Relaxed crystal structures

CaMn2N2 (P-3m1), relaxed in r2SCAN:
{"group": "P-3m1", "cell": {"a": 3.518, "c": 5.889}, "sites": [["Ca", "1a", 0, 0, 0], ["Mn", "2d", "1/3", "2/3", 0.6209], ["N", "2d", "1/3", "2/3", 0.2715]]}

MgMn2N2 (C2/m), relaxed in r2SCAN:
{"group": "C2/m", "cell": {"a": 5.032, "b": 2.939, "c": 7.246, "beta": 101.77}, "sites": [["Mg", "2a", 0, 0, 0], ["Mn", "4i", 0.2317, 0, 0.6638], ["N", "4i", 0.3883, 0, 0.1927]]}

Li3CaMnN3 (R-3), relaxed in r2SCAN:
{"group": "R-3", "cell": {"a": 5.698, "c": 18.412}, "sites": [["Mn", "6c", 0, 0, 0.0637], ["Ca", "6c", 0, 0, 0.3375], ["N", "18f", 0.2959, -0.0058, 0.0868], ["Li", "18f", 0.274, 0.9644, 0.2041]]}

CaMgMnN2 (P-3m1), relaxed in r2SCAN:
{"group": "P-3m1", "cell": {"a": 3.524, "c": 11.964}, "sites": [["Ca", "2c", 0, 0, 0.2542], ["Mn", "2d", "1/3", "2/3", 0.5591], ["N", "2d", "1/3", "2/3", 0.387], ["Mg", "2d", "1/3", "2/3", 0.0711], ["N", "2d", "1/3", "2/3", 0.8819]]}

CaMgMnN2 (P-3m1), relaxed in HSE06:
{"group": "P-3m1", "cell": {"a": 3.538, "c": 12.025}, "sites": [["Ca", "2c", 0, 0, 0.2516], ["Mn", "2d", "1/3", "2/3", 0.5635], ["N", "2d", "1/3", "2/3", 0.3839], ["Mg", "2d", "1/3", "2/3", 0.0702], ["N", "2d", "1/3", "2/3", 0.883]]}

BaMn2N2 (I4/mmm), relaxed in r2SCAN:
{"group": "I4/mmm", "cell": {"a": 3.542, "c": 11.597}, "sites": [["Ba", "2a", 0, 0, 0], ["Mn", "4d", 0, 0.5, 0.25], ["N", "4e", 0, 0, 0.3442]]}

SrMn2N2 (I4/mmm), relaxed in r2SCAN:
{"group": "I4/mmm", "cell": {"a": 3.474, "c": 11.144}, "sites": [["Sr", "2a", 0, 0, 0], ["Mn", "4d", 0, 0.5, 0.25], ["N", "4e", 0, 0, 0.3517]]}

RaMn2N2 (I4/mmm), relaxed in r2SCAN:
{"group": "I4/mmm", "cell": {"a": 3.59, "c": 11.851}, "sites": [["Ra", "2a", 0, 0, 0], ["Mn", "4d", 0, 0.5, 0.25], ["N", "4e", 0, 0, 0.3413]]}

RaMn2N2 (P-3m1), relaxed in r2SCAN:
{"group": "P-3m1", "cell": {"a": 3.63, "c": 6.818}, "sites": [["Ra", "1a", 0, 0, 0], ["Mn", "2d", "1/3", "2/3", 0.6125], ["N", "2d", "1/3", "2/3", 0.3176]]}

RaMn2N2 (I-4m2), relaxed in r2SCAN:
{"group": "I-4m2", "cell": {"a": 3.963, "c": 10.345}, "sites": [["Ra", "2a", 0, 0, 0], ["Mn", "4e", 0, 0, 0.3159], ["N", "2b", 0, 0, 0.5], ["N", "2c", 0, 0.5, 0.25]]}

RaMn2N2 (Pnma), relaxed in r2SCAN:
{"group": "Pnma", "cell": {"a": 7.149, "b": 11.959, "c": 3.638}, "sites": [["Ra", "4c", 0.1252, 0.25, 0.3777], ["Mn", "8d", 0.125, 0.5032, 0.7543], ["N", "8d", 0.125, 0.5896, 0.2514]]}

BaMn2N2 (Pnma), relaxed in r2SCAN:
{"group": "Pnma", "cell": {"a": 11.79, "b": 3.672, "c": 7.069}, "sites": [["Ba", "4c", 0.2359, 0.25, 0.128], ["Mn", "4c", 0.0077, 0.25, 0.3777], ["Mn", "4c", 0.012, 0.25, 0.8725], ["N", "4c", 0.4102, 0.25, 0.3881], ["N", "4c", 0.4119, 0.25, 0.8664]]}

BaMn2N2 (P3), relaxed in r2SCAN:
{"group": "P3", "cell": {"a": 7.064, "c": 6.004}, "sites": [["Ba", "1a", 0, 0, 0], ["Ba", "1b", "1/3", "2/3", 0.0685], ["Ba", "1c", "2/3", "1/3", 0.1713], ["Mn", "3d", 0.1365, 0.415, 0.5609], ["Mn", "3d", 0.4406, 0.3255, 0.6706], ["N", "3d", 0.0491, 0.6095, 0.4074], ["N", "3d", 0.4081, 0.0685, 0.8095]]}

BaMn2N2 (P21/m), relaxed in r2SCAN:
{"group": "P2_1/m", "cell": {"a": 7.07, "b": 3.672, "c": 6.143, "beta": 106.34}, "sites": [["Ba", "2e", 0.2424, 0.25, 0.4722], ["Mn", "2e", 0.3816, 0.25, 0.0157], ["Mn", "2e", 0.8783, 0.25, 0.0239], ["N", "2e", 0.0677, 0.25, 0.8202], ["N", "2e", 0.5906, 0.25, 0.8238]]}
